Relaxed structures from a DFT study of these cases:
- a C dangling bond (backed by three Si, a C adatom over a second-layer C) with added F near the interface of SiO2 on the polar faces of 4H-SiC
- a C dangling bond (backed by three Si, a C adatom over a second-layer C) near the interface of SiO2 on the polar faces of 4H-SiC

They can include metastable forms and reference structures, such as a clean host or a free molecule. Learned potentials proposed many of the starting structures, and made any amorphous part.

A periodic cell (C91FH8O63Si120, net moment 1 μB), relaxed in r2SCAN:
283
Lattice="11.0972 0 0 -0.4268 11.089 0 -0.8096 0.6209 25.9901" pbc="T T T"
C 4.061 4.644 0.455
C 4.923 1.635 0.6
C 6.167 6.85 0.645
C 3.167 7.618 0.581
C 10.83 0.1 0.716
C 7.953 1.034 0.701
C 1.874 2.382 0.705
C 7.031 3.886 0.742
C 0.965 5.296 0.702
C 8.271 9.014 0.666
C 5.298 9.809 0.736
C 2.306 10.554 0.705
C 10.006 3.044 0.761
C 9.177 6.055 0.793
C 0.162 8.276 0.751
Si 2.749 5.852 1.134
Si 3.618 2.913 1.165
Si 7.031 10.311 1.224
Si 1.435 0.655 1.309
Si 6.589 2.173 1.301
Si 5.737 5.126 1.256
Si 7.851 7.311 1.323
Si 4.885 8.067 1.265
Si 1.873 8.806 1.273
Si 9.973 9.49 1.343
Si 4.025 11.038 1.302
Si 0.599 3.573 1.356
Si 8.732 4.308 1.371
Si -0.233 6.577 1.41
Si 9.623 1.357 1.467
C 3.616 2.929 3.076
C 2.745 5.845 3.096
C 4.894 8.043 3.135
C 7.035 10.3 3.148
C 1.433 0.665 3.179
C 6.589 2.154 3.191
C 0.613 3.604 3.238
C 8.729 4.348 3.246
C 5.728 5.106 3.163
C 7.872 7.313 3.209
C 1.873 8.789 3.152
C 9.993 9.516 3.231
C 4.02 11.03 3.196
C 9.589 1.382 3.307
C -0.231 6.565 3.266
Si 3.13 1.232 3.709
Si 3.588 9.232 3.722
Si 6.194 0.432 3.782
Si 5.302 3.385 3.804
Si 2.334 4.131 3.793
Si 7.435 5.59 3.838
Si 4.447 6.332 3.793
Si 1.486 7.067 3.825
Si 6.587 8.562 3.802
Si 0.616 10.025 3.838
Si 0.197 1.891 3.897
Si 8.289 2.628 3.876
Si 10.439 4.838 3.878
Si 9.578 7.8 3.872
Si 8.721 10.745 3.881
C 3.123 1.253 5.552
C 3.597 9.211 5.562
C 6.156 0.412 5.696
C 5.309 3.381 5.715
C 2.341 4.131 5.717
C 7.441 5.594 5.733
C 4.456 6.34 5.709
C 1.487 7.074 5.731
C 6.587 8.561 5.711
C 0.629 10.035 5.745
C 0.189 1.892 5.781
C 8.277 2.621 5.763
C 10.438 4.844 5.76
C 9.584 7.808 5.758
C 8.708 10.75 5.77
Si 3.962 11.009 5.804
Si 4.882 8.073 6.338
Si 1.49 0.676 6.38
Si 9.568 1.391 6.388
Si 6.559 2.133 6.377
Si 3.613 2.887 6.351
Si 0.639 3.625 6.377
Si 8.722 4.355 6.37
Si 5.728 5.109 6.353
Si 2.762 5.849 6.374
Si -0.218 6.576 6.368
Si 7.865 7.326 6.358
Si 1.918 8.801 6.365
Si 10.014 9.534 6.394
Si 6.993 10.266 6.394
F 3.361 10.862 7.274
C 8.736 4.36 8.249
C 5.728 5.112 8.242
C -0.206 6.587 8.247
C 7.865 7.337 8.239
C 1.507 0.669 8.306
C 9.579 1.392 8.264
C 6.577 2.126 8.271
C 3.624 2.863 8.278
C 0.652 3.627 8.261
C 2.765 5.847 8.279
C 4.883 8.089 8.259
C 1.932 8.817 8.291
C 10.026 9.541 8.283
C 7.015 10.281 8.296
Si 7.001 3.862 8.849
Si 9.167 6.118 8.835
Si 7.874 0.919 8.939
Si 1.919 2.396 8.945
Si 10.045 3.108 8.861
Si 4.032 4.606 8.92
Si 1.058 5.348 8.917
Si 6.162 6.836 8.892
Si 3.194 7.577 8.936
Si 0.218 8.306 8.911
Si 8.312 9.051 8.913
Si -0.649 11.275 8.921
Si 4.913 1.718 9.082
Si 5.37 9.746 9.057
Si 2.328 10.523 9.08
C 4.112 11.04 9.099
C 10.054 3.098 10.726
C 6.994 3.851 10.705
C 9.165 6.121 10.687
C 4.035 4.618 10.838
C 1.054 5.345 10.832
C 6.169 6.823 10.799
C 0.198 8.292 10.809
C 8.311 9.047 10.815
C -0.671 11.282 10.821
C 7.872 0.923 10.859
C 1.916 2.408 10.863
C 3.198 7.579 10.855
C 2.261 10.507 10.947
C 4.897 1.725 11.001
C 5.365 9.731 10.954
Si 8.738 4.359 11.127
Si 5.773 5.09 11.411
Si -0.256 6.562 11.415
Si 7.885 7.301 11.407
Si 10.024 9.546 11.422
Si 1.453 0.684 11.482
Si 9.586 1.43 11.48
Si 6.624 2.183 11.522
Si 0.608 3.624 11.48
Si 2.765 5.852 11.478
Si 4.912 8.035 11.533
Si 1.883 8.786 11.494
Si 7.048 10.273 11.508
Si 4.026 11.001 11.496
Si 3.596 2.929 11.57
C 8.74 4.339 12.853
C 1.468 0.691 13.332
C 5.815 5.079 13.3
C -0.284 6.537 13.32
C 7.903 7.275 13.309
C 10.023 9.564 13.297
C 6.637 2.181 13.448
C 0.565 3.633 13.44
C 2.782 5.857 13.39
C 1.873 8.781 13.363
C 7.039 10.284 13.388
C 4.023 10.981 13.446
C 9.59 1.459 13.469
C 3.577 2.932 13.523
C 4.92 8.042 13.468
Si 7.639 5.441 13.827
Si 8.365 2.886 13.93
Si 10.197 4.801 13.879
Si 1.417 7.061 13.947
Si 9.6 7.819 13.875
Si 0.619 10.048 13.938
Si 6.171 0.425 14.009
Si 3.167 1.148 14.011
Si 0.225 1.887 14.045
Si 5.352 3.413 14.009
Si 4.551 6.291 13.968
Si 6.667 8.526 14.008
Si 8.741 10.784 13.978
Si 2.244 4.199 14.083
Si 3.558 9.217 14.08
C 8.729 4.423 15.18
H 1.243 7.099 15.393
O 9.548 7.947 15.509
O 6.051 0.414 15.625
O 2.96 1.033 15.645
O 5.52 3.622 15.642
O 4.779 6.148 15.599
O 7.002 8.56 15.641
O 0.663 10.222 15.586
O 8.756 10.523 15.611
O 0.428 1.679 15.71
O 1.983 4.488 15.698
O 3.325 8.945 15.7
Si 8.501 9.009 16.169
Si 1.53 0.557 16.267
H 8.713 4.471 16.266
Si 5.179 4.905 16.57
H 10.412 1.756 17.128
Si 2.392 5.129 17.135
O 2.441 6.745 17.147
Si 6.224 0.743 17.18
Si 3.08 8.241 17.152
O 7.451 1.784 17.321
O 3.87 4.556 17.454
O 6.266 5.279 17.701
O 8.764 8.959 17.738
O 4.892 1.455 17.784
O 4.547 8.169 17.816
O 6.086 10.406 17.91
O 1.227 11.512 17.868
O 10.015 1.532 17.983
O 2.096 9.105 18.106
O 1.483 4.566 18.35
Si 8.601 2.156 18.393
O 8.716 3.777 18.528
O 8.945 6.48 18.714
Si 5.577 9.062 18.666
Si 8.389 7.984 18.966
Si 1.474 10.325 18.97
O 6.778 8.063 19.079
Si 4.555 2.211 19.181
O 2.99 2.589 19.305
Si 5.88 5.036 19.297
O 5.483 3.481 19.461
Si 8.7 5.076 19.498
Si 1.875 3.688 19.668
O 0.051 10.012 19.657
O 8.138 1.455 19.78
H 4.834 5.933 19.777
O 4.835 9.544 20.004
O 0.525 2.978 20.218
O 7.234 5.227 20.169
O 2.488 10.665 20.209
O 4.96 1.155 20.328
O 9.042 8.58 20.306
O 9.811 4.87 20.646
Si 4.045 10.755 20.697
Si 10.082 9.697 20.825
O 2.428 4.65 20.881
Si 8.658 1.17 21.275
Si -0.521 3.6 21.302
O 9.247 10.995 21.31
O 9.504 2.483 21.727
O 1.027 6.702 21.728
O -0.235 9.043 22.086
O 7.346 0.925 22.21
Si 1.637 5.259 22.163
O 4.513 10.65 22.246
O 0.404 4.224 22.504
Si 0.179 7.639 22.74
Si 5.619 11.522 23.063
O 9.946 6.802 23.184
O 2.525 5.545 23.485
O 5.225 1.586 23.808
O 1.132 7.902 24.028
O 8.825 4.457 24.074
O 4.073 3.703 24.176
O 3.937 8.169 24.231
O 6.678 8.248 24.223
O 2.618 1.571 24.315
O 9.764 2.033 24.289
O 5.09 5.979 24.259
O 2.378 10.102 24.287
O 8.701 10.368 24.289
O 6.155 10.66 24.31
O -0.012 11.233 24.291
Si 9.576 5.876 24.448
Si 3.678 5.187 24.565
Si 4.062 2.208 24.707
Si 2.439 8.547 24.724
Si 5.33 7.502 24.768
Si 7.314 9.662 24.802
Si 9.62 11.619 24.845
Si 1.492 11.309 24.851
Si 8.795 3.119 25.019
O 7.445 2.135 25.296
O -0.108 5.665 25.263
O 8.525 6.75 25.333
H 0.968 3.03 25.601
H 6.263 4.505 25.637
H -0.698 8.839 25.648
H 4.46 10.449 25.634

A periodic cell (C91FH8O63Si120, net moment 1 μB), relaxed in r2SCAN:
283
Lattice="11.0972 0 0 -0.4268 11.089 0 -0.8096 0.6209 25.9901" pbc="T T T"
C 4.07 4.631 0.472
C 4.931 1.633 0.602
C 6.175 6.85 0.645
C 3.177 7.612 0.581
C 10.851 0.098 0.725
C 7.97 1.031 0.683
C 1.888 2.376 0.725
C 7.049 3.896 0.718
C 0.977 5.292 0.706
C 0.174 8.271 0.745
C 8.289 9.005 0.65
C 5.308 9.807 0.732
C 2.318 10.55 0.71
C 10.021 3.043 0.76
C 9.19 6.055 0.79
Si 2.76 5.845 1.141
Si 3.629 2.898 1.192
Si 7.05 10.303 1.199
Si 1.457 0.651 1.332
Si 6.608 2.185 1.271
Si 5.75 5.125 1.255
Si 7.862 7.309 1.319
Si 4.893 8.066 1.267
Si 1.882 8.8 1.27
Si 9.986 9.484 1.339
Si 4.036 11.036 1.305
Si 0.611 3.57 1.363
Si 8.746 4.31 1.364
Si -0.222 6.575 1.41
Si 9.636 1.355 1.463
C 6.612 2.176 3.146
C 3.625 2.902 3.12
C 2.755 5.835 3.103
C 4.898 8.042 3.14
C 1.878 8.783 3.146
C 7.063 10.292 3.108
C 1.463 0.659 3.215
C 0.625 3.6 3.245
C 8.742 4.353 3.24
C 5.737 5.105 3.162
C 7.878 7.313 3.206
C 10.005 9.51 3.227
C 4.044 11.024 3.197
C 9.606 1.381 3.303
C -0.222 6.562 3.266
Si 6.244 0.449 3.715
Si 3.587 9.231 3.723
Si 3.166 1.194 3.776
Si 5.319 3.381 3.804
Si 2.345 4.121 3.807
Si 7.443 5.59 3.836
Si 4.456 6.329 3.796
Si 1.494 7.061 3.825
Si 6.593 8.568 3.796
Si 0.622 10.014 3.842
Si 0.212 1.887 3.904
Si 8.305 2.632 3.863
Si 10.45 4.836 3.878
Si 9.583 7.797 3.87
Si 8.734 10.741 3.87
C 6.26 0.455 5.551
C 3.573 9.217 5.562
C 3.192 1.164 5.696
C 5.32 3.377 5.715
C 2.355 4.11 5.728
C 7.444 5.596 5.732
C 4.46 6.338 5.712
C 1.492 7.067 5.73
C 6.582 8.572 5.708
C 0.623 10.021 5.747
C 0.214 1.883 5.786
C 8.301 2.631 5.752
C 10.449 4.842 5.76
C 9.583 7.803 5.757
C 8.727 10.747 5.762
Si 4.089 10.977 5.803
Si 6.582 2.129 6.345
Si 4.875 8.073 6.348
Si 1.497 0.646 6.401
Si 9.58 1.39 6.382
Si 3.635 2.877 6.384
Si 0.647 3.619 6.382
Si 8.73 4.359 6.367
Si 5.732 5.109 6.354
Si 2.766 5.841 6.377
Si -0.217 6.574 6.367
Si 7.858 7.332 6.357
Si 1.914 8.8 6.357
Si 10.011 9.528 6.392
Si 7.007 10.287 6.371
F 4.519 10.584 7.282
C 8.726 4.359 8.247
C 5.721 5.114 8.244
C -0.215 6.585 8.246
C 7.853 7.341 8.239
C 1.482 0.669 8.301
C 9.567 1.395 8.26
C 6.558 2.111 8.254
C 3.615 2.883 8.296
C 0.644 3.627 8.264
C 2.756 5.852 8.282
C 4.874 8.092 8.28
C 1.921 8.819 8.272
C 10.008 9.541 8.282
C 6.988 10.29 8.3
Si 6.987 3.854 8.842
Si 9.155 6.12 8.834
Si 7.86 0.917 8.936
Si 1.911 2.401 8.948
Si 10.035 3.109 8.86
Si 4.025 4.618 8.929
Si 1.05 5.349 8.919
Si 6.15 6.841 8.899
Si 3.188 7.58 8.938
Si 0.2 8.306 8.905
Si 8.287 9.059 8.913
Si -0.673 11.274 8.919
Si 4.887 1.724 9.085
Si 5.316 9.777 9.092
Si 2.263 10.517 9.052
C 3.983 11.07 9.117
C 10.046 3.099 10.726
C 6.985 3.85 10.701
C 9.156 6.122 10.686
C 4.028 4.623 10.844
C 1.047 5.346 10.833
C 6.161 6.825 10.806
C 0.188 8.292 10.804
C 8.3 9.049 10.816
C -0.682 11.284 10.818
C 7.863 0.925 10.86
C 1.908 2.408 10.863
C 3.188 7.581 10.856
C 2.244 10.504 10.934
C 4.893 1.728 11.004
C 5.355 9.737 10.972
Si 8.728 4.359 11.125
Si 5.767 5.091 11.414
Si -0.265 6.563 11.414
Si 7.877 7.303 11.41
Si 10.014 9.547 11.42
Si 1.442 0.685 11.479
Si 9.576 1.432 11.48
Si 6.619 2.185 11.524
Si 0.599 3.625 11.48
Si 2.757 5.854 11.482
Si 4.905 8.04 11.539
Si 1.873 8.784 11.491
Si 7.039 10.275 11.513
Si 4.013 11.004 11.493
Si 3.591 2.931 11.571
C 8.732 4.34 12.852
C 1.461 0.692 13.328
C 5.809 5.079 13.303
C -0.292 6.539 13.318
C 7.896 7.276 13.312
C 10.015 9.565 13.295
C 6.631 2.182 13.449
C 0.558 3.634 13.44
C 2.774 5.859 13.393
C 1.865 8.784 13.36
C 7.033 10.286 13.393
C 4.012 10.983 13.445
C 9.583 1.461 13.468
C 3.57 2.934 13.523
C 4.913 8.042 13.473
Si 7.632 5.443 13.828
Si 8.358 2.887 13.93
Si 10.189 4.803 13.877
Si 1.409 7.064 13.947
Si 9.593 7.82 13.876
Si 0.612 10.049 13.935
Si 6.163 0.426 14.01
Si 3.16 1.15 14.01
Si 0.217 1.888 14.043
Si 5.346 3.414 14.011
Si 4.544 6.292 13.972
Si 6.661 8.528 14.012
Si 8.735 10.786 13.98
Si 2.237 4.201 14.085
Si 3.551 9.219 14.081
C 8.724 4.424 15.18
H 1.233 7.105 15.394
O 9.544 7.95 15.51
O 6.042 0.416 15.626
O 2.951 1.036 15.644
O 5.513 3.622 15.644
O 4.773 6.148 15.602
O 6.998 8.562 15.645
O 0.657 10.224 15.583
O 8.754 10.525 15.613
O 0.421 1.68 15.707
O 1.976 4.488 15.7
O 3.315 8.946 15.699
Si 8.498 9.011 16.171
Si 1.523 0.558 16.266
H 8.71 4.472 16.265
Si 5.173 4.904 16.571
H 10.406 1.761 17.125
Si 2.386 5.13 17.137
O 2.435 6.746 17.147
Si 6.218 0.745 17.18
Si 3.075 8.242 17.152
O 7.445 1.786 17.323
O 3.864 4.556 17.455
O 6.26 5.279 17.702
O 8.761 8.961 17.74
O 4.886 1.458 17.784
O 4.543 8.171 17.814
O 6.08 10.409 17.911
O 1.221 11.514 17.867
O 10.011 1.537 17.98
O 2.092 9.106 18.107
Si 8.597 2.159 18.393
O 1.48 4.569 18.356
O 8.711 3.78 18.529
O 8.941 6.483 18.718
Si 5.572 9.064 18.666
Si 8.384 7.987 18.968
Si 1.47 10.327 18.969
O 6.773 8.066 19.079
Si 4.55 2.213 19.181
O 2.984 2.588 19.306
Si 5.875 5.038 19.299
O 5.477 3.483 19.464
Si 8.695 5.078 19.5
Si 1.872 3.688 19.672
O 0.046 10.014 19.654
O 8.138 1.457 19.781
H 4.829 5.936 19.778
O 4.829 9.544 20.004
O 0.521 2.98 20.222
O 7.228 5.228 20.17
O 2.484 10.668 20.209
O 4.957 1.155 20.326
O 9.037 8.583 20.308
O 9.806 4.872 20.649
Si 4.041 10.756 20.696
Si 10.08 9.699 20.825
O 2.429 4.644 20.889
Si 8.657 1.172 21.276
Si -0.525 3.602 21.305
O 9.247 10.998 21.311
O 9.5 2.485 21.732
O 1.039 6.702 21.73
O -0.23 9.043 22.081
O 7.343 0.925 22.209
Si 1.639 5.256 22.17
O 4.51 10.653 22.246
O 0.4 4.227 22.506
Si 0.189 7.643 22.738
Si 5.621 11.517 23.065
O 9.96 6.804 23.185
O 2.521 5.536 23.498
O 5.231 1.575 23.824
O 1.143 7.909 24.025
O 8.844 4.457 24.071
O 4.08 3.698 24.176
O 3.947 8.171 24.228
O 6.688 8.238 24.216
O 2.619 1.572 24.318
O 9.8 2.036 24.296
O 5.086 5.976 24.264
O 2.395 10.104 24.295
O 8.711 10.376 24.285
O 6.164 10.646 24.302
O 0.001 11.218 24.294
Si 9.592 5.877 24.448
Si 3.679 5.178 24.574
Si 4.063 2.205 24.711
Si 2.451 8.547 24.724
Si 5.337 7.5 24.767
Si 7.329 9.654 24.791
Si 9.638 11.619 24.849
Si 1.502 11.306 24.857
Si 8.82 3.12 25.016
O 7.473 2.13 25.28
O -0.094 5.664 25.266
O 8.54 6.752 25.33
H 0.99 3.017 25.62
H 6.287 4.542 25.614
H -0.689 8.831 25.642
H 4.455 10.443 25.63

A periodic cell (C91FH8O63Si120, charge -1), relaxed in r2SCAN:
283
Lattice="11.0972 0 0 -0.4268 11.089 0 -0.8096 0.6209 25.9901" pbc="T T T"
C 4.061 4.634 0.493
C 4.929 1.635 0.628
C 3.169 7.622 0.61
C 10.848 0.108 0.748
C 7.96 1.04 0.716
C 1.885 2.38 0.748
C 7.036 3.895 0.749
C 0.973 5.298 0.715
C 6.157 6.862 0.68
C 8.275 9.024 0.683
C 2.314 10.558 0.738
C 10.015 3.049 0.769
C 9.184 6.062 0.789
C 0.174 8.284 0.774
C 5.301 9.815 0.765
Si 3.625 2.897 1.227
Si 2.753 5.852 1.163
Si 6.598 2.182 1.322
Si 5.741 5.13 1.283
Si 7.858 7.314 1.33
Si 4.876 8.084 1.321
Si 1.884 8.813 1.319
Si 7.032 10.319 1.258
Si 4.031 11.042 1.349
Si 1.458 0.658 1.37
Si 0.606 3.576 1.376
Si 8.738 4.316 1.376
Si -0.227 6.582 1.42
Si 9.98 9.495 1.366
Si 9.63 1.362 1.483
C 2.75 5.841 3.113
C 1.465 0.665 3.247
C 6.597 2.165 3.196
C 3.619 2.899 3.151
C 8.738 4.353 3.247
C 5.73 5.112 3.18
C 7.885 7.306 3.198
C 4.876 8.069 3.196
C 1.889 8.799 3.194
C 9.996 9.517 3.244
C 7.034 10.312 3.169
C 4.03 11.037 3.22
C 9.601 1.387 3.316
C 0.618 3.606 3.252
C -0.222 6.567 3.272
Si 6.174 0.447 3.833
Si 5.311 3.388 3.832
Si 2.34 4.125 3.816
Si 7.441 5.592 3.844
Si 4.449 6.34 3.818
Si 1.494 7.071 3.84
Si 6.604 8.556 3.811
Si 3.586 9.301 3.838
Si 3.182 1.177 3.851
Si 0.208 1.892 3.915
Si 8.296 2.632 3.879
Si 10.444 4.842 3.885
Si 9.581 7.799 3.878
Si 0.615 10.022 3.87
Si 8.723 10.748 3.892
C 6.186 0.487 5.686
C 3.172 1.182 5.75
C 5.311 3.39 5.735
C 2.339 4.126 5.728
C 7.447 5.584 5.738
C 4.45 6.333 5.718
C 1.486 7.065 5.738
C 6.642 8.515 5.671
C 3.536 9.284 5.693
C 0.197 1.898 5.789
C 8.304 2.637 5.762
C 10.443 4.848 5.764
C 9.595 7.801 5.763
C 0.61 10.03 5.766
C 8.732 10.757 5.769
Si 1.479 0.668 6.4
Si 9.576 1.394 6.384
Si 6.588 2.15 6.365
Si 3.611 2.894 6.382
Si 0.639 3.627 6.378
Si 8.73 4.357 6.371
Si 5.728 5.113 6.358
Si 2.762 5.845 6.378
Si -0.214 6.574 6.369
Si 7.874 7.317 6.351
Si 4.882 8.066 6.369
Si 1.893 8.794 6.376
Si 10.006 9.532 6.396
Si 7.013 10.278 6.394
Si 4.035 11.027 6.386
F 5.316 9.788 7.048
C 5.731 5.098 8.248
C 7.861 7.334 8.243
C 1.463 0.675 8.296
C 9.581 1.405 8.262
C 6.581 2.122 8.264
C 3.607 2.901 8.288
C 0.641 3.63 8.261
C 8.731 4.358 8.254
C 2.746 5.837 8.283
C -0.214 6.582 8.251
C 4.865 7.979 8.336
C 1.913 8.798 8.283
C 10.025 9.532 8.287
C 7.098 10.304 8.357
C 3.974 11.08 8.355
Si 6.991 3.848 8.842
Si 9.159 6.118 8.832
Si 7.89 0.925 8.937
Si 1.907 2.403 8.925
Si 10.041 3.111 8.854
Si 4.03 4.616 8.918
Si 1.049 5.345 8.912
Si 6.163 6.811 8.911
Si 3.181 7.55 8.938
Si 0.208 8.303 8.903
Si 8.317 9.048 8.926
Si 5.309 9.784 8.936
Si 2.314 10.536 8.937
Si -0.671 11.269 8.911
Si 4.869 1.669 8.958
C 10.051 3.098 10.723
C 6.984 3.85 10.701
C 9.162 6.119 10.688
C 1.906 2.41 10.841
C 4.036 4.615 10.837
C 1.05 5.343 10.831
C 6.173 6.825 10.815
C 0.192 8.296 10.804
C 8.301 9.038 10.827
C 2.315 10.522 10.831
C -0.673 11.276 10.813
C 7.878 0.933 10.854
C 4.881 1.662 10.894
C 3.182 7.568 10.85
C 5.308 9.786 10.858
Si 8.731 4.356 11.116
Si 1.467 0.676 11.426
Si 5.771 5.093 11.407
Si -0.259 6.563 11.408
Si 7.884 7.297 11.412
Si 1.891 8.799 11.441
Si 10.013 9.542 11.415
Si 9.585 1.429 11.467
Si 6.605 2.169 11.471
Si 3.6 2.906 11.513
Si 0.603 3.623 11.465
Si 2.761 5.846 11.47
Si 4.9 8.062 11.477
Si 7.019 10.28 11.456
Si 4.019 11 11.491
C 8.736 4.34 12.844
C 1.473 0.681 13.29
C 5.812 5.079 13.296
C -0.287 6.536 13.318
C 7.901 7.27 13.315
C 1.874 8.797 13.321
C 10.017 9.561 13.291
C 6.618 2.179 13.412
C 0.563 3.628 13.428
C 2.78 5.858 13.382
C 4.917 8.054 13.432
C 7.022 10.281 13.353
C 4.015 10.983 13.422
C 9.584 1.456 13.454
C 3.579 2.924 13.483
Si 7.634 5.439 13.821
Si 8.354 2.88 13.903
Si 10.193 4.795 13.869
Si 4.551 6.299 13.943
Si 1.418 7.073 13.918
Si 9.596 7.817 13.872
Si 0.616 10.048 13.91
Si 6.167 0.427 13.981
Si 3.162 1.15 13.98
Si 0.223 1.878 14.013
Si 5.344 3.412 13.985
Si 6.66 8.528 13.986
Si 3.555 9.218 14.05
Si 8.728 10.781 13.951
Si 2.245 4.196 14.06
C 8.72 4.408 15.17
H 1.255 7.141 15.366
O 9.541 7.952 15.508
O 6.05 0.425 15.602
O 2.958 1.035 15.618
O 5.501 3.621 15.624
O 4.78 6.163 15.58
O 6.987 8.568 15.625
O 0.67 10.217 15.561
O 8.735 10.527 15.589
O 0.427 1.667 15.681
O 1.994 4.478 15.683
O 3.324 8.948 15.674
Si 1.532 0.553 16.241
Si 8.486 9.015 16.151
H 8.702 4.45 16.256
Si 5.178 4.913 16.542
H 10.394 1.746 17.095
Si 2.395 5.133 17.116
O 2.436 6.75 17.125
Si 3.076 8.245 17.127
Si 6.215 0.748 17.157
O 7.441 1.788 17.322
O 3.875 4.573 17.442
O 6.27 5.282 17.675
O 8.749 8.969 17.723
O 4.88 1.458 17.76
O 4.54 8.174 17.8
O 1.226 11.511 17.845
O 6.074 10.411 17.89
O 10.01 1.536 17.96
O 2.094 9.108 18.087
O 1.491 4.579 18.342
Si 8.599 2.156 18.387
O 8.715 3.778 18.525
Si 5.571 9.067 18.65
O 8.942 6.487 18.708
Si 8.384 7.993 18.952
Si 1.474 10.329 18.952
O 6.772 8.069 19.066
Si 4.551 2.216 19.158
O 2.988 2.599 19.292
Si 5.878 5.039 19.269
O 5.485 3.483 19.433
Si 8.697 5.08 19.491
O 0.054 10.018 19.649
Si 1.877 3.702 19.663
H 4.83 5.935 19.747
O 8.151 1.454 19.777
O 4.833 9.549 19.991
O 7.225 5.232 20.15
O 0.523 2.994 20.206
O 2.492 10.673 20.188
O 4.962 1.161 20.304
O 9.041 8.589 20.289
O 9.802 4.874 20.645
Si 4.047 10.764 20.685
Si 10.086 9.697 20.821
O 2.433 4.651 20.884
Si 8.66 1.171 21.279
Si -0.521 3.607 21.3
O 9.249 10.994 21.309
O 9.511 2.483 21.725
O 1.051 6.705 21.74
O -0.229 9.034 22.074
O 7.341 0.935 22.206
Si 1.65 5.257 22.177
O 4.514 10.666 22.232
O 0.407 4.226 22.497
Si 0.196 7.641 22.752
Si 5.617 11.528 23.071
O 9.968 6.794 23.187
O 2.528 5.526 23.505
O 5.217 1.581 23.823
O 1.145 7.916 24.036
O 8.845 4.453 24.077
O 4.089 3.703 24.202
O 3.936 8.183 24.25
O 2.618 1.579 24.345
O 9.776 2.032 24.304
O 5.077 5.991 24.292
O 6.675 8.25 24.259
O 2.384 10.114 24.317
O 8.704 10.38 24.313
O 6.159 10.655 24.301
O -0.003 11.232 24.315
Si 9.596 5.872 24.458
Si 3.676 5.18 24.604
Si 4.065 2.21 24.742
Si 5.32 7.513 24.808
Si 2.444 8.561 24.758
Si 7.316 9.671 24.827
Si 1.496 11.317 24.892
Si 9.633 11.624 24.878
Si 8.806 3.12 25.035
O 7.454 2.138 25.303
O -0.089 5.665 25.271
O 8.545 6.753 25.329
H 0.993 3.013 25.643
H 6.264 4.518 25.645
H -0.67 8.855 25.67
H 4.457 10.446 25.663
